Relaxed point defects in Ba2ZrTaO6 (Fm-3m)

Each is one defect in a periodic cell, named by the atoms that it adds and removes. Nearby atoms may have rearranged, and its site needn't be the most stable one. Unless it was free, the lattice is the bulk crystal's, which may come from another functional.

One O vacancy (Ba12O35Ta6Zr6), relaxed in r2SCAN:
59
Lattice="8.297 4.1485 -4.1485 4.1485 -8.297 -4.1485 -8.297 4.1485 -4.1485" pbc="T T T"
Ba 2.073 2.079 -10.369
O 4.163 0 -10.329
O -0.023 -2.136 -8.297
O 8.3 -2.125 -8.296
O 4.147 -2.022 -8.296
O -2.125 0.011 -8.296
Zr -0.002 0 -8.299
O 2.125 -0.006 -8.302
Ta 4.148 -0.002 -8.296
O 6.17 0.001 -8.286
Zr 8.296 -0.001 -8.296
O 4.147 2.027 -8.295
O -0.002 2.125 -8.297
Ta 0 4.147 -8.295
O 2.022 4.138 -8.298
Zr 4.147 4.148 -8.296
O 0.014 6.18 -8.297
O -0.026 -4.149 -6.286
O 8.303 -4.148 -6.272
O -4.15 0.001 -6.273
O 4.147 0 -6.273
O -0.002 4.147 -6.275
O 4.151 -4.148 -6.172
Ba -2.077 -2.07 -6.218
Ba 2.075 -2.075 -6.22
Ba 6.223 -2.076 -6.225
O -0.002 0.001 -6.169
O 8.296 -0.002 -6.175
Ba -2.073 2.072 -6.222
Ba 2.074 2.076 -6.221
Ba 6.222 2.072 -6.228
O -4.172 4.148 -6.161
O 4.152 4.148 -6.172
Ba -2.073 6.22 -6.22
Ba 2.073 6.218 -6.218
O 2.126 -4.167 -4.167
Ta 4.149 -4.148 -4.151
O 2.024 -0.001 -4.159
O 4.168 -6.182 -4.148
O 4.146 -2.128 -4.149
O -0.002 -2.024 -4.149
O -2.022 0.019 -4.13
Ta 0.001 0.002 -4.149
Zr 4.147 0.002 -4.148
O 6.273 0.005 -4.142
O 0.003 2.023 -4.149
O -4.175 2.137 -4.148
O 4.154 2.124 -4.149
Ta -4.151 4.148 -4.148
O -2.12 4.148 -4.148
Zr 0.007 4.149 -4.149
O 2.13 4.149 -4.149
Ta 4.143 4.148 -4.148
O 6.181 4.149 -4.149
Zr 8.283 4.148 -4.148
Ba 2.072 -2.079 -2.079
O 0.019 0 -2.115
Ba -2.073 2.076 -2.076
Ba 2.073 2.079 -2.079
